Relaxed structures from a DFT study of Ti on Mo's site beside a vacancy of Te in free-standing monolayer 2H-MoTe2

They can include metastable forms and reference structures, such as a clean host or a free molecule. Learned potentials proposed many of the starting structures, and made any amorphous part.

A slab (Mo35Te71Ti, charge -1, net moment 1 μB), relaxed in HSE06:
107
Lattice="21.0747 0 0 -10.5374 18.2512 0 0 0 20" pbc="T T F"
Te 8.773 5.072 8.142
Te 12.302 5.071 8.142
Te 7.019 8.115 8.14
Te 14.056 8.115 8.141
Te 8.781 11.171 8.148
Te 12.294 11.172 8.148
Te 3.43 2.034 8.21
Te 7.002 2.027 8.157
Te 10.537 2.028 8.159
Te 14.073 2.027 8.157
Te 17.645 2.034 8.21
Te -1.717 5.011 8.179
Te 1.717 5.01 8.179
Te 5.241 5.063 8.184
Te 15.835 5.063 8.184
Te -3.498 8.097 8.153
Te 0 8.055 8.212
Te 3.499 8.097 8.153
Te 10.537 8.12 8.15
Te -1.751 11.141 8.151
Te 1.751 11.141 8.151
Te -5.261 11.153 8.161
Te 5.261 11.152 8.161
Te -7.019 14.206 8.152
Te -3.515 14.199 8.156
Te 0 14.191 8.164
Te 3.515 14.199 8.156
Te 7.019 14.206 8.152
Te 10.538 14.248 8.221
Te -1.762 17.238 8.15
Te 1.762 17.238 8.15
Te -8.802 17.283 8.207
Te -5.3 17.258 8.204
Te 5.299 17.257 8.204
Te 8.801 17.282 8.208
Mo 12.307 3.05 9.933
Mo 8.768 3.05 9.933
Mo 7.028 6.096 9.934
Mo 10.537 6.08 9.926
Mo 14.047 6.096 9.934
Mo 5.262 9.109 9.935
Mo 8.77 9.136 9.929
Mo 12.305 9.136 9.929
Mo 15.813 9.11 9.935
Mo -7.02 12.173 9.94
Mo -3.494 12.167 9.94
Mo 0 12.15 9.942
Mo 3.494 12.167 9.94
Mo 7.02 12.172 9.94
Mo 10.537 12.16 9.944
Mo -1.76 15.213 9.941
Mo 1.761 15.213 9.941
Mo 0 18.238 9.937
Mo 3.505 0.045 10.007
Mo 7.043 0.007 9.951
Mo 14.032 0.007 9.951
Mo 17.569 0.044 10.008
Mo 5.256 3.026 9.961
Mo 15.819 3.025 9.962
Mo 0 5.998 10
Mo -3.465 6.092 9.959
Mo 3.465 6.092 9.959
Mo -1.773 9.126 9.951
Mo 1.773 9.125 9.951
Mo -8.71 15.213 9.978
Mo -5.266 15.189 9.956
Mo 5.266 15.189 9.956
Mo 8.711 15.213 9.978
Mo -1.773 3.107 10.061
Mo 1.773 3.107 10.061
Ti 10.537 18.091 10.11
Te 0 2.003 11.737
Te 7.033 2.033 11.737
Te 10.537 2.032 11.707
Te 14.041 2.033 11.738
Te 5.266 5.078 11.715
Te 8.781 5.076 11.718
Te 12.293 5.076 11.718
Te 15.81 5.078 11.714
Te -3.517 8.118 11.742
Te 0 8.102 11.721
Te 3.517 8.118 11.742
Te 7.027 8.117 11.723
Te 10.537 8.117 11.703
Te 14.048 8.117 11.722
Te -5.261 11.147 11.714
Te 5.261 11.147 11.714
Te -1.753 11.152 11.737
Te 1.754 11.152 11.736
Te 8.778 11.156 11.726
Te 12.297 11.156 11.725
Te -3.501 14.189 11.734
Te 0 14.191 11.718
Te 3.501 14.189 11.734
Te 10.538 14.212 11.708
Te -5.251 17.235 11.736
Te -1.748 17.236 11.735
Te 1.748 17.235 11.735
Te 5.251 17.234 11.737
Te 3.53 2.05 11.804
Te 17.545 2.049 11.804
Te -1.777 5.081 11.83
Te 1.778 5.08 11.829
Te -6.997 14.171 11.761
Te 6.996 14.17 11.761
Te -8.729 17.186 11.86
Te 8.729 17.185 11.859

A slab (Mo35Te71Ti, charge -1, net moment 3 μB), relaxed in HSE06:
107
Lattice="21.0747 0 0 -10.5374 18.2512 0 0 0 20" pbc="T T F"
Te 7.015 2.021 8.142
Te 10.535 2.025 8.146
Te 14.065 2.027 8.149
Te 8.77 5.066 8.13
Te 12.3 5.067 8.136
Te -3.504 8.102 8.146
Te 3.502 8.107 8.134
Te 7.015 8.103 8.133
Te 10.534 8.108 8.137
Te 14.053 8.105 8.132
Te -1.753 11.15 8.131
Te -5.263 11.153 8.142
Te 1.755 11.151 8.132
Te 5.264 11.15 8.139
Te 8.781 11.16 8.133
Te 12.294 11.156 8.131
Te -7.029 14.204 8.145
Te -3.515 14.199 8.134
Te 0.001 14.194 8.141
Te 3.518 14.199 8.136
Te 7.032 14.207 8.143
Te -1.757 17.235 8.132
Te 1.759 17.238 8.136
Te -8.781 17.273 8.146
Te 3.464 2.01 8.169
Te 17.616 2.02 8.195
Te -1.734 5.034 8.16
Te 1.733 5.019 8.187
Te 5.226 5.047 8.207
Te 15.839 5.057 8.193
Te 0.003 8.081 8.197
Te 10.547 14.221 8.166
Te 5.271 17.243 8.161
Te -5.288 17.254 8.192
Te 8.805 17.287 8.207
Mo 7.06 0.006 9.938
Mo 14.036 0 9.938
Mo 8.773 3.046 9.925
Mo 12.299 3.041 9.926
Mo 7.036 6.087 9.929
Mo 10.533 6.072 9.918
Mo 14.043 6.09 9.931
Mo -1.775 9.146 9.937
Mo 1.784 9.145 9.936
Mo 5.261 9.117 9.923
Mo 8.771 9.128 9.916
Mo 12.298 9.125 9.917
Mo 15.804 9.118 9.923
Mo -3.497 12.172 9.921
Mo 0 12.161 9.922
Mo 3.504 12.173 9.921
Mo 7.019 12.167 9.92
Mo 10.541 12.164 9.924
Mo 14.049 12.163 9.921
Mo -5.263 15.188 9.936
Mo -1.759 15.212 9.923
Mo 1.761 15.211 9.922
Mo 5.266 15.207 9.934
Mo 0 18.236 9.923
Mo 3.497 0.026 9.987
Mo 17.525 -0.001 9.98
Mo 5.269 2.973 9.96
Mo 15.805 3.007 9.965
Mo -0.016 6.034 9.982
Mo -3.469 6.107 9.965
Mo 3.456 6.131 9.962
Mo -8.76 15.207 9.954
Mo 8.772 15.192 9.951
Mo 1.937 3.121 10.079
Mo 19.155 3.189 10.095
Ti -10.438 18.087 10.071
Te 0.008 2.044 11.619
Te 7.055 2.019 11.737
Te 10.535 2.024 11.701
Te 14.022 2.022 11.734
Te 5.256 5.065 11.692
Te 8.781 5.07 11.715
Te 12.288 5.07 11.711
Te 15.808 5.077 11.711
Te -3.522 8.143 11.733
Te 0.003 8.128 11.704
Te 3.519 8.144 11.744
Te 7.024 8.113 11.71
Te 10.533 8.11 11.694
Te 14.045 8.116 11.713
Te 12.295 11.147 11.707
Te -5.264 11.155 11.7
Te -1.754 11.166 11.721
Te 1.756 11.167 11.718
Te 5.265 11.153 11.701
Te 8.778 11.151 11.704
Te -7.012 14.173 11.726
Te -3.502 14.19 11.718
Te 0.001 14.194 11.702
Te 3.507 14.19 11.714
Te 7.016 14.177 11.725
Te 10.545 14.188 11.716
Te -5.246 17.228 11.714
Te -1.743 17.227 11.723
Te 1.746 17.229 11.718
Te 5.232 17.217 11.738
Te 3.586 2.004 11.843
Te 17.493 2.001 11.827
Te 1.769 5.134 11.833
Te 8.745 17.2 11.792
Te -1.775 5.162 11.87
Te -8.729 17.178 11.863

A slab (Mo35Te71Ti, charge -1, net moment 1 μB), relaxed in HSE06:
107
Lattice="21.0747 0 0 -10.5374 18.2512 0 0 0 20" pbc="T T F"
Te 7 2.024 8.145
Te 10.535 2.025 8.141
Te 8.769 5.065 8.129
Te 12.304 5.064 8.134
Te 3.499 8.097 8.139
Te 7.015 8.103 8.128
Te 10.535 8.108 8.131
Te 14.057 8.104 8.129
Te -5.261 11.15 8.14
Te -1.752 11.144 8.134
Te 1.753 11.147 8.134
Te 5.262 11.148 8.136
Te 8.78 11.16 8.131
Te 12.295 11.156 8.13
Te -7.031 14.206 8.147
Te -3.518 14.2 8.137
Te -0.001 14.193 8.141
Te 3.518 14.198 8.138
Te 7.033 14.208 8.143
Te -1.762 17.237 8.134
Te 1.761 17.238 8.137
Te 3.427 2.023 8.194
Te 14.079 2.027 8.151
Te 17.654 2.028 8.221
Te -1.712 5.023 8.166
Te 1.714 5.009 8.191
Te 5.226 5.049 8.192
Te 15.843 5.057 8.179
Te -3.499 8.091 8.151
Te 0.005 8.07 8.201
Te 10.547 14.219 8.162
Te 5.275 17.243 8.153
Te -8.792 17.28 8.161
Te -5.299 17.259 8.189
Te 8.814 17.292 8.222
Mo 7.048 0.005 9.938
Mo 8.771 3.044 9.921
Mo 12.301 3.038 9.922
Mo 7.029 6.087 9.925
Mo 10.535 6.074 9.913
Mo 14.053 6.088 9.927
Mo -1.77 9.137 9.939
Mo 1.781 9.139 9.938
Mo 5.262 9.115 9.92
Mo 8.773 9.125 9.912
Mo 12.299 9.122 9.913
Mo 15.806 9.115 9.922
Mo -7.022 12.162 9.92
Mo -3.499 12.169 9.922
Mo 0 12.159 9.923
Mo 3.504 12.168 9.92
Mo 7.016 12.166 9.918
Mo 10.541 12.163 9.922
Mo -5.267 15.194 9.937
Mo -1.759 15.211 9.923
Mo 1.76 15.21 9.922
Mo 5.267 15.211 9.933
Mo -0.001 18.24 9.921
Mo 3.508 18.247 9.936
Mo 3.494 0.027 9.991
Mo 5.257 2.996 9.961
Mo 15.816 3.026 9.964
Mo -0.011 6.023 9.993
Mo -3.47 6.087 9.964
Mo 3.46 6.111 9.961
Mo -8.765 15.203 9.954
Mo 8.775 15.186 9.951
Mo 6.983 18.24 9.981
Mo 1.845 3.113 10.086
Mo -1.814 3.178 10.098
Ti -10.437 18.166 10.078
Te 0.011 2.049 11.747
Te 7.044 2.023 11.73
Te 10.535 2.025 11.699
Te 14.034 2.023 11.727
Te 5.26 5.069 11.701
Te 8.78 5.069 11.707
Te 12.29 5.068 11.704
Te 15.808 5.077 11.718
Te -3.52 8.132 11.729
Te 0.006 8.124 11.711
Te 3.521 8.135 11.737
Te 7.025 8.112 11.706
Te 10.534 8.109 11.691
Te 14.046 8.114 11.709
Te 5.265 11.15 11.701
Te 8.778 11.15 11.7
Te 12.295 11.145 11.704
Te -5.264 11.151 11.7
Te -1.754 11.162 11.721
Te 1.757 11.165 11.719
Te -7.014 14.174 11.725
Te -3.505 14.19 11.716
Te 0 14.193 11.703
Te 3.508 14.189 11.711
Te 7.015 14.177 11.723
Te 10.544 14.185 11.718
Te -5.252 17.231 11.719
Te -1.747 17.23 11.719
Te 1.747 17.231 11.714
Te 5.233 17.215 11.745
Te 3.557 2.017 11.829
Te 17.526 2.009 11.803
Te 1.772 5.119 11.839
Te 8.753 17.203 11.782
Te -1.773 5.143 11.872
Te -8.741 17.182 11.853

A slab (Mo35Te71Ti, charge -2), relaxed in r2SCAN+rVV10:
107
Lattice="21.2375 0 0 -10.6187 18.3922 0 0 0 20" pbc="T T F"
Te 7.03 2.042 8.122
Te 10.619 2.042 8.108
Te 14.207 2.042 8.122
Te 5.264 5.094 8.136
Te 8.833 5.105 8.098
Te 12.404 5.105 8.098
Te 15.973 5.094 8.136
Te -3.513 8.146 8.124
Te 3.512 8.146 8.124
Te 7.063 8.172 8.099
Te 10.619 8.18 8.096
Te 14.174 8.173 8.099
Te -5.298 11.24 8.109
Te -1.764 11.228 8.116
Te 1.764 11.228 8.116
Te 5.298 11.24 8.109
Te 8.844 11.258 8.102
Te 12.393 11.258 8.102
Te -7.081 14.327 8.111
Te -3.546 14.315 8.116
Te 0 14.305 8.114
Te 3.546 14.315 8.115
Te 7.081 14.327 8.111
Te 10.619 14.351 8.143
Te -1.783 17.374 8.11
Te 1.782 17.374 8.11
Te 3.387 2.056 8.201
Te 17.85 2.057 8.201
Te -1.699 5.02 8.183
Te 1.698 5.02 8.184
Te 0 8.126 8.166
Te -8.895 17.446 8.191
Te -5.355 17.399 8.151
Te 5.354 17.399 8.15
Te 8.895 17.446 8.191
Mo 7.08 -0.001 9.915
Mo 14.157 -0.001 9.915
Mo 5.277 3.06 9.935
Mo 8.835 3.064 9.892
Mo 12.402 3.064 9.892
Mo 15.96 3.061 9.935
Mo -3.506 6.127 9.939
Mo 3.505 6.127 9.939
Mo 7.068 6.133 9.896
Mo 10.619 6.128 9.882
Mo 14.169 6.133 9.896
Mo -5.296 9.19 9.899
Mo -1.771 9.199 9.924
Mo 1.771 9.199 9.924
Mo 5.296 9.19 9.899
Mo 8.84 9.201 9.885
Mo 12.397 9.201 9.885
Mo -7.066 12.269 9.898
Mo -3.529 12.263 9.903
Mo 0 12.259 9.908
Mo 3.529 12.263 9.903
Mo 7.065 12.269 9.898
Mo 10.619 12.266 9.897
Mo -8.814 15.317 9.934
Mo -5.311 15.326 9.917
Mo -1.77 15.331 9.903
Mo 1.769 15.331 9.904
Mo 5.311 15.326 9.917
Mo 8.813 15.317 9.934
Mo 0 18.385 9.897
Mo 3.535 0.032 9.978
Mo 17.702 0.032 9.978
Mo 0 6.098 9.992
Ti 0 0.059 10.062
Mo -1.689 3.083 10.07
Mo 1.689 3.082 10.07
Te 7.076 2.047 11.701
Te 10.619 2.047 11.677
Te 14.161 2.047 11.701
Te 5.305 5.113 11.703
Te 8.847 5.111 11.678
Te 12.39 5.111 11.678
Te 15.932 5.113 11.703
Te -3.542 8.181 11.713
Te 0 8.19 11.728
Te 3.541 8.181 11.714
Te 7.078 8.177 11.683
Te 10.618 8.177 11.669
Te 14.159 8.177 11.683
Te -5.304 11.238 11.688
Te -1.769 11.249 11.706
Te 1.769 11.249 11.706
Te 5.303 11.238 11.688
Te 8.845 11.243 11.681
Te 12.392 11.244 11.681
Te -7.064 14.292 11.719
Te -3.535 14.306 11.699
Te 0 14.309 11.695
Te 3.534 14.306 11.699
Te 7.064 14.292 11.718
Te 10.618 14.312 11.693
Te -5.301 17.37 11.722
Te -1.766 17.372 11.699
Te 1.765 17.372 11.699
Te 5.3 17.37 11.722
Te 3.528 2.063 11.779
Te 17.709 2.064 11.779
Te -1.782 5.119 11.806
Te 1.782 5.119 11.806
Te -8.841 17.343 11.791
Te 8.84 17.343 11.791
Te 0 2.049 11.904

A slab (Mo35Te71Ti, charge -2), relaxed in r2SCAN+rVV10:
107
Lattice="21.2375 0 0 -10.6187 18.3922 0 0 0 20" pbc="T T F"
Te 7.023 2.042 8.09
Te 10.619 2.042 8.072
Te 14.214 2.042 8.089
Te 5.263 5.094 8.093
Te 8.833 5.104 8.065
Te 12.405 5.104 8.065
Te 15.975 5.094 8.093
Te -3.508 8.142 8.096
Te 0 8.124 8.134
Te 3.509 8.143 8.096
Te 7.061 8.173 8.067
Te 10.619 8.18 8.059
Te 14.177 8.173 8.067
Te -5.297 11.24 8.076
Te -1.764 11.228 8.089
Te 1.764 11.228 8.089
Te 5.297 11.24 8.076
Te 8.844 11.258 8.071
Te 12.394 11.259 8.072
Te -7.084 14.33 8.084
Te -3.549 14.317 8.088
Te 0 14.305 8.083
Te 3.549 14.316 8.087
Te 7.084 14.33 8.084
Te 10.619 14.347 8.105
Te -5.361 17.403 8.116
Te -1.785 17.376 8.081
Te 1.784 17.375 8.08
Te 5.361 17.402 8.116
Te 3.359 2.064 8.185
Te 17.878 2.063 8.184
Te -1.685 5.012 8.156
Te 1.685 5.013 8.155
Te -8.905 17.453 8.169
Te 8.904 17.453 8.168
Mo 10.619 6.13 9.847
Mo 3.533 0.029 9.95
Mo 7.072 -0.001 9.883
Mo 14.165 -0.001 9.882
Mo 17.705 0.029 9.949
Mo 5.272 3.073 9.901
Mo 8.835 3.062 9.858
Mo 12.403 3.062 9.857
Mo 15.965 3.072 9.9
Mo -3.511 6.116 9.906
Mo 3.512 6.117 9.906
Mo 7.063 6.13 9.86
Mo 14.175 6.13 9.86
Mo -5.294 9.191 9.867
Mo -1.765 9.195 9.896
Mo 1.766 9.194 9.895
Mo 5.294 9.191 9.866
Mo 8.843 9.198 9.851
Mo 12.395 9.198 9.851
Mo -7.063 12.268 9.867
Mo -3.532 12.262 9.873
Mo 0 12.262 9.879
Mo 3.532 12.263 9.873
Mo 7.063 12.267 9.866
Mo 10.618 12.268 9.865
Mo -8.826 15.312 9.904
Mo -5.314 15.334 9.887
Mo -1.769 15.331 9.874
Mo 1.768 15.331 9.873
Mo 5.314 15.333 9.886
Mo 8.826 15.312 9.904
Mo 0 18.39 9.865
Ti 0 0.115 10.036
Mo -1.615 3.066 10.037
Mo 1.614 3.067 10.037
Mo 0 6.107 9.969
Te 10.619 2.049 11.644
Te 8.847 5.11 11.641
Te 12.391 5.11 11.64
Te 7.078 8.176 11.648
Te 10.619 8.176 11.637
Te 14.16 8.175 11.648
Te 8.845 11.241 11.648
Te 12.392 11.242 11.647
Te 14.169 2.05 11.666
Te 3.502 2.076 11.727
Te 7.069 2.05 11.666
Te 17.734 2.075 11.728
Te 5.306 5.113 11.676
Te 15.932 5.112 11.675
Te -3.54 8.174 11.679
Te 0 8.192 11.708
Te 3.541 8.174 11.679
Te -5.304 11.237 11.659
Te -1.77 11.249 11.676
Te 1.77 11.249 11.675
Te 5.304 11.237 11.659
Te -7.067 14.294 11.686
Te -3.537 14.308 11.666
Te 0 14.311 11.667
Te 3.537 14.308 11.666
Te 7.067 14.294 11.685
Te 10.619 14.307 11.67
Te -5.305 17.374 11.696
Te -1.768 17.376 11.666
Te 1.768 17.376 11.665
Te 5.304 17.373 11.695
Te -1.78 5.103 11.764
Te 1.781 5.104 11.764
Te -8.849 17.348 11.754
Te 8.849 17.348 11.754
Te 0 2.049 11.941

A slab (Mo35Te71Ti, charge -2, net moment 2 μB), relaxed in r2SCAN+rVV10:
107
Lattice="21.2375 0 0 -10.6187 18.3922 0 0 0 20" pbc="T T F"
Te 8.839 5.11 8.133
Te 12.398 5.11 8.133
Te -3.525 8.166 8.143
Te 3.524 8.166 8.143
Te 7.068 8.173 8.134
Te 10.618 8.183 8.144
Te 14.168 8.173 8.134
Te -1.764 11.234 8.138
Te 1.764 11.234 8.138
Te 8.847 11.26 8.131
Te 12.39 11.26 8.131
Te -7.067 14.317 8.13
Te -3.537 14.31 8.139
Te 3.536 14.31 8.139
Te 7.066 14.317 8.13
Te -1.773 17.369 8.137
Te 1.773 17.369 8.137
Te 3.48 2.035 8.177
Te 7.063 2.04 8.15
Te 10.618 2.041 8.155
Te 14.174 2.04 8.15
Te 17.757 2.036 8.177
Te -1.743 5.047 8.197
Te 1.742 5.047 8.197
Te 5.268 5.091 8.207
Te 15.969 5.091 8.207
Te 0 8.138 8.206
Te -5.3 11.243 8.151
Te 5.299 11.243 8.151
Te 0 14.304 8.152
Te 10.618 14.368 8.205
Te -8.86 17.427 8.185
Te -5.334 17.39 8.204
Te 5.333 17.39 8.204
Te 8.86 17.428 8.185
Mo 8.838 3.074 9.934
Mo 12.398 3.074 9.934
Mo 7.091 6.142 9.938
Mo 10.618 6.122 9.925
Mo 14.146 6.142 9.938
Mo -5.301 9.186 9.933
Mo 5.3 9.186 9.933
Mo 8.833 9.212 9.923
Mo 12.403 9.212 9.923
Mo -7.077 12.276 9.931
Mo -3.517 12.27 9.934
Mo 0 12.251 9.937
Mo 3.516 12.27 9.934
Mo 7.076 12.276 9.931
Mo 10.618 12.258 9.931
Mo -5.301 15.296 9.949
Mo -1.774 15.332 9.937
Mo 1.773 15.332 9.937
Mo 5.301 15.296 9.949
Mo 0 18.37 9.935
Mo 7.114 0.006 9.951
Mo 14.123 0.007 9.951
Mo 3.532 0.052 10.003
Mo 17.704 0.052 10.003
Mo 5.303 3.008 9.973
Mo 15.934 3.008 9.973
Mo 0 6.081 9.999
Mo -3.486 6.17 9.974
Mo 3.485 6.17 9.974
Mo -1.792 9.215 9.951
Mo 1.791 9.215 9.951
Mo -8.765 15.34 9.961
Mo 8.764 15.34 9.961
Mo 1.939 3.14 10.1
Mo 19.298 3.14 10.1
Ti 10.619 18.252 10.075
Te 0 2.05 11.638
Te 10.618 2.042 11.711
Te 5.302 5.111 11.713
Te 8.852 5.115 11.728
Te 12.385 5.115 11.728
Te 15.935 5.111 11.713
Te 0 8.185 11.727
Te 7.08 8.183 11.726
Te 10.618 8.184 11.7
Te 14.157 8.183 11.726
Te -5.304 11.244 11.712
Te 5.303 11.244 11.712
Te -1.767 11.25 11.742
Te 1.766 11.25 11.742
Te 8.848 11.251 11.722
Te 12.389 11.251 11.722
Te -3.527 14.301 11.739
Te 0 14.304 11.721
Te 3.526 14.301 11.739
Te 10.618 14.336 11.691
Te -5.29 17.362 11.73
Te -1.758 17.363 11.744
Te 1.758 17.363 11.744
Te 5.289 17.363 11.73
Te 7.106 2.04 11.751
Te 14.131 2.041 11.751
Te -3.546 8.203 11.759
Te 3.545 8.203 11.759
Te -7.054 14.286 11.761
Te 7.053 14.286 11.761
Te -8.81 17.33 11.842
Te 8.809 17.331 11.842
Te 3.61 2.033 11.87
Te 17.626 2.033 11.87
Te -1.787 5.168 11.858
Te 1.786 5.167 11.857

A slab (Mo35Te71Ti, charge -2), relaxed in r2SCAN+rVV10:
107
Lattice="21.2375 0 0 -10.6187 18.3922 0 0 0 20" pbc="T T F"
Te 3.593 2.008 8.103
Te 17.643 2.007 8.103
Te -1.767 5.144 8.095
Te 1.764 5.144 8.094
Te -8.79 17.368 8.116
Te 8.787 17.367 8.115
Te 7.119 2.031 8.165
Te 10.618 2.038 8.24
Te 14.116 2.031 8.165
Te 8.843 5.115 8.188
Te 12.392 5.115 8.188
Te -3.542 8.213 8.157
Te 3.539 8.213 8.157
Te 7.074 8.178 8.188
Te 10.617 8.186 8.239
Te 14.161 8.178 8.188
Te -5.301 11.244 8.24
Te -1.763 11.248 8.177
Te 1.76 11.247 8.177
Te 5.298 11.244 8.24
Te 8.848 11.258 8.191
Te 12.387 11.258 8.191
Te -7.04 14.286 8.156
Te -3.523 14.301 8.183
Te -0.001 14.3 8.23
Te 3.52 14.301 8.183
Te 7.037 14.286 8.156
Te -1.757 17.357 8.178
Te 1.754 17.357 8.177
Te 5.261 5.092 8.308
Te 15.974 5.091 8.309
Te -0.001 8.147 8.299
Te 10.617 14.379 8.31
Te -5.293 17.372 8.277
Te 5.29 17.372 8.277
Mo 7.169 0.027 9.997
Mo 14.065 0.027 9.997
Mo 3.509 0.079 9.999
Mo 17.726 0.078 9.998
Te -0.002 2.038 10.021
Mo 5.35 2.915 9.998
Mo 15.886 2.914 9.998
Mo 8.821 3.084 9.996
Mo 12.414 3.085 9.996
Mo 2.254 3.348 10.004
Mo 18.98 3.348 10.004
Mo -0.001 5.979 9.998
Mo 10.617 6.1 9.996
Mo -3.408 6.249 9.998
Mo 3.405 6.249 9.998
Mo 7.117 6.162 9.996
Mo 14.118 6.161 9.996
Mo -1.842 9.245 9.996
Mo 1.84 9.245 9.996
Mo 5.297 9.162 9.996
Mo 8.811 9.227 9.996
Mo 12.424 9.227 9.996
Mo 15.937 9.162 9.996
Mo -0.001 12.227 9.996
Mo 10.617 12.234 9.998
Mo -7.097 12.289 9.997
Mo -3.488 12.283 9.997
Mo 3.485 12.283 9.997
Mo 7.094 12.288 9.997
Mo -5.293 15.247 9.998
Mo 5.291 15.247 9.998
Mo -1.791 15.34 9.997
Mo 1.788 15.34 9.997
Mo -8.678 15.359 9.998
Mo 8.675 15.359 9.998
Ti 10.616 17.828 10.002
Mo -0.001 18.337 9.996
Te 5.263 5.093 11.686
Te 15.972 5.092 11.686
Te -0.001 8.149 11.695
Te 10.617 14.378 11.686
Te -5.292 17.371 11.719
Te 5.289 17.371 11.719
Te 7.121 2.031 11.829
Te 10.618 2.038 11.753
Te 14.114 2.031 11.829
Te 8.844 5.115 11.804
Te 12.391 5.115 11.804
Te -3.542 8.215 11.837
Te 3.539 8.215 11.837
Te 7.074 8.179 11.805
Te 10.617 8.185 11.753
Te 14.161 8.178 11.804
Te -5.301 11.244 11.754
Te -1.762 11.248 11.815
Te 1.76 11.248 11.816
Te 5.297 11.243 11.754
Te 8.848 11.257 11.804
Te 12.387 11.257 11.803
Te -7.039 14.285 11.84
Te -3.522 14.3 11.811
Te -0.001 14.3 11.763
Te 3.52 14.3 11.811
Te 7.036 14.285 11.84
Te -1.756 17.357 11.816
Te 1.754 17.357 11.816
Te 3.597 2.007 11.897
Te 17.639 2.005 11.897
Te -1.768 5.15 11.906
Te 1.765 5.149 11.906
Te -8.788 17.367 11.883
Te 8.785 17.367 11.884

A slab (Mo35Te71Ti, charge -2, net moment 2 μB), relaxed in HSE06:
107
Lattice="21.0747 0 0 -10.5374 18.2512 0 0 0 20" pbc="T T F"
Te 8.772 5.067 8.143
Te 12.303 5.067 8.143
Te -3.5 8.106 8.148
Te 3.5 8.106 8.148
Te 7.016 8.106 8.144
Te 14.058 8.106 8.144
Te -1.751 11.148 8.143
Te 1.751 11.148 8.144
Te 8.78 11.167 8.144
Te 12.295 11.167 8.144
Te -7.011 14.199 8.138
Te -3.509 14.195 8.146
Te 3.509 14.195 8.146
Te 7.011 14.199 8.139
Te -1.758 17.232 8.143
Te 1.758 17.232 8.143
Te 3.463 2.014 8.178
Te 7.013 2.019 8.156
Te 10.537 2.022 8.17
Te 14.061 2.02 8.156
Te 17.609 2.014 8.179
Te -1.737 5.02 8.193
Te 1.735 5.019 8.194
Te 5.228 5.05 8.224
Te 15.846 5.05 8.224
Te 0 8.078 8.217
Te 10.537 8.115 8.165
Te -5.261 11.151 8.168
Te 5.261 11.152 8.169
Te 0 14.191 8.164
Te 10.537 14.25 8.226
Te -5.289 17.248 8.215
Te 5.288 17.248 8.216
Te -8.789 17.278 8.19
Te 8.788 17.278 8.19
Mo 8.766 3.049 9.937
Mo 12.308 3.049 9.937
Mo 7.043 6.094 9.943
Mo 10.537 6.064 9.932
Mo 14.032 6.093 9.943
Mo 5.261 9.106 9.938
Mo 8.761 9.138 9.931
Mo 12.314 9.138 9.931
Mo 15.814 9.106 9.938
Mo 0 12.15 9.938
Mo -7.028 12.177 9.937
Mo -3.485 12.175 9.937
Mo 3.485 12.175 9.937
Mo 7.028 12.178 9.937
Mo 10.538 12.151 9.939
Mo -1.765 15.213 9.938
Mo 1.764 15.213 9.938
Mo 0 18.22 9.937
Mo 3.506 0.046 10
Mo 7.066 0.004 9.951
Mo 14.008 0.004 9.952
Mo 17.568 0.045 10.001
Mo 5.268 2.973 9.973
Mo 15.805 2.974 9.974
Mo -0.001 6.03 9.994
Mo -3.454 6.133 9.976
Mo 3.453 6.133 9.976
Mo -1.784 9.148 9.951
Mo 1.784 9.147 9.951
Mo -8.688 15.214 9.966
Mo -5.259 15.166 9.951
Mo 5.259 15.166 9.951
Mo 8.688 15.214 9.967
Mo 1.936 3.127 10.093
Mo 19.138 3.128 10.093
Ti 10.536 18.077 10.08
Te -0.001 2.025 11.624
Te 7.053 2.018 11.749
Te 10.537 2.022 11.702
Te 14.021 2.018 11.75
Te 5.257 5.067 11.7
Te 8.783 5.07 11.728
Te 12.292 5.07 11.729
Te 15.817 5.067 11.701
Te 0 8.121 11.713
Te 7.025 8.114 11.728
Te 10.537 8.116 11.696
Te 14.05 8.114 11.728
Te -5.262 11.153 11.704
Te -1.752 11.162 11.739
Te 1.752 11.162 11.739
Te 5.262 11.153 11.704
Te 8.779 11.158 11.725
Te 12.296 11.158 11.725
Te -3.498 14.187 11.737
Te 0 14.191 11.711
Te 3.497 14.187 11.737
Te 10.537 14.22 11.684
Te -5.247 17.224 11.719
Te -1.744 17.225 11.74
Te 1.743 17.225 11.74
Te 5.246 17.224 11.718
Te -3.517 8.142 11.759
Te 3.517 8.142 11.759
Te -6.995 14.17 11.762
Te 6.995 14.17 11.762
Te -8.736 17.188 11.841
Te 8.735 17.188 11.842
Te 3.585 2.01 11.862
Te 17.489 2.011 11.861
Te -1.771 5.133 11.854
Te 1.77 5.132 11.853
